Relaxed structures from a DFT study of CH2 adsorbed on Pt(111)

They can include metastable forms and reference structures, such as a clean host or a free molecule. Learned potentials proposed many of the starting structures, and made any amorphous part.

A slab (CH2Pt76), relaxed in rev-vdW-DF2 with the first 38 atoms held:
79
Lattice="12.1874 0 0 -6.0937 10.5546 0 0 0 22.5" pbc="T T F"
Pt 0 0 6
Pt 4.811 0.555 6
Pt 9.622 1.111 6
Pt 2.245 1.667 6
Pt 7.056 2.222 6
Pt -0.321 2.777 6
Pt 4.49 3.333 6
Pt 9.301 3.889 6
Pt 1.924 4.444 6
Pt 6.735 5 6
Pt -0.641 5.555 6
Pt 4.169 6.111 6
Pt -3.207 6.666 6
Pt 1.604 7.222 6
Pt 6.414 7.777 6
Pt -0.962 8.333 6
Pt 3.849 8.888 6
Pt -3.528 9.444 6
Pt 1.283 9.999 6
Pt 3.207 0.37 8.283
Pt 8.018 0.926 8.283
Pt 0.641 1.481 8.283
Pt 5.452 2.037 8.283
Pt 10.263 2.592 8.283
Pt 2.886 3.148 8.283
Pt 7.697 3.703 8.283
Pt 0.321 4.259 8.283
Pt 5.132 4.814 8.283
Pt -2.245 5.37 8.283
Pt 2.566 5.925 8.283
Pt 7.377 6.481 8.283
Pt 0 7.036 8.283
Pt 4.811 7.592 8.283
Pt -2.566 8.147 8.283
Pt 2.245 8.703 8.283
Pt -5.132 9.258 8.283
Pt -0.321 9.814 8.283
Pt 4.49 10.369 8.283
Pt 1.599 0.19 10.537
Pt 6.418 0.735 10.522
Pt 11.221 1.297 10.543
Pt 3.848 1.855 10.54
Pt 1.265 2.966 10.544
Pt 3.529 4.625 10.544
Pt 0.961 5.732 10.537
Pt -1.597 6.848 10.532
Pt 3.228 7.39 10.542
Pt -4.172 7.963 10.532
Pt 0.653 8.51 10.536
Pt 5.457 9.062 10.539
Pt -1.923 9.629 10.54
Pt 2.895 10.179 10.541
Pt 8.669 2.415 10.562
Pt 6.097 3.528 10.562
Pt -1.316 4.074 10.584
Pt 8.336 5.172 10.574
Pt 5.799 6.267 10.584
Pt -0.001 0.018 12.833
Pt 4.808 0.562 12.831
Pt 9.627 1.105 12.838
Pt 2.238 1.68 12.83
Pt 7.038 2.168 12.789
Pt -0.338 2.797 12.845
Pt 4.485 3.335 12.839
Pt 1.934 4.453 12.834
Pt -0.618 5.572 12.836
Pt 4.2 6.108 12.848
Pt -3.172 6.742 12.795
Pt 1.623 7.226 12.828
Pt 6.423 7.801 12.84
Pt -0.941 8.35 12.83
Pt 3.86 8.884 12.836
Pt -3.527 9.476 12.83
Pt 1.296 9.989 12.83
Pt 9.304 3.916 13.006
Pt 6.76 5.017 13.006
C 8.01 4.416 14.506
H 7.643 3.568 15.101
H 8.372 5.248 15.127

A slab (CH2Pt76), relaxed in rev-vdW-DF2 with the first 38 atoms held:
79
Lattice="12.1874 0 0 -6.0937 10.5546 0 0 0 22.5" pbc="T T F"
Pt 0 0 6
Pt 4.811 0.555 6
Pt 9.622 1.111 6
Pt 2.245 1.667 6
Pt 7.056 2.222 6
Pt -0.321 2.777 6
Pt 4.49 3.333 6
Pt 9.301 3.889 6
Pt 1.924 4.444 6
Pt 6.735 5 6
Pt -0.641 5.555 6
Pt 4.169 6.111 6
Pt -3.207 6.666 6
Pt 1.604 7.222 6
Pt 6.414 7.777 6
Pt -0.962 8.333 6
Pt 3.849 8.888 6
Pt -3.528 9.444 6
Pt 1.283 9.999 6
Pt 3.207 0.37 8.283
Pt 8.018 0.926 8.283
Pt 0.641 1.481 8.283
Pt 5.452 2.037 8.283
Pt 10.263 2.592 8.283
Pt 2.886 3.148 8.283
Pt 7.697 3.703 8.283
Pt 0.321 4.259 8.283
Pt 5.132 4.814 8.283
Pt -2.245 5.37 8.283
Pt 2.566 5.925 8.283
Pt 7.377 6.481 8.283
Pt 0 7.036 8.283
Pt 4.811 7.592 8.283
Pt -2.566 8.147 8.283
Pt 2.245 8.703 8.283
Pt -5.132 9.258 8.283
Pt -0.321 9.814 8.283
Pt 4.49 10.369 8.283
Pt 1.62 0.197 10.545
Pt 6.414 0.736 10.533
Pt 11.234 1.295 10.538
Pt 8.666 2.406 10.532
Pt 1.29 2.963 10.543
Pt -1.289 4.073 10.538
Pt 0.961 5.734 10.539
Pt -1.621 6.842 10.541
Pt 3.206 7.404 10.522
Pt -4.17 7.963 10.545
Pt 0.635 8.51 10.536
Pt 5.459 9.071 10.539
Pt -1.925 9.633 10.537
Pt 2.889 10.181 10.539
Pt 3.871 1.88 10.583
Pt 6.092 3.526 10.573
Pt 3.537 4.616 10.564
Pt 8.308 5.176 10.584
Pt 5.784 6.287 10.563
Pt 0.016 0.016 12.831
Pt 4.82 0.541 12.837
Pt 9.65 1.109 12.832
Pt 2.274 1.688 12.844
Pt 7.107 2.167 12.798
Pt -0.301 2.784 12.832
Pt 9.322 3.883 12.838
Pt 1.919 4.458 12.838
Pt -0.647 5.564 12.833
Pt 4.133 6.173 12.791
Pt -3.222 6.656 12.846
Pt 1.592 7.231 12.831
Pt 6.418 7.799 12.839
Pt -0.965 8.328 12.829
Pt 3.858 8.905 12.832
Pt -3.522 9.447 12.834
Pt 1.29 9.986 12.832
Pt 4.516 3.33 13.002
Pt 6.743 4.988 13
C 5.589 4.215 14.497
H 6.13 3.492 15.125
H 5.034 4.958 15.09
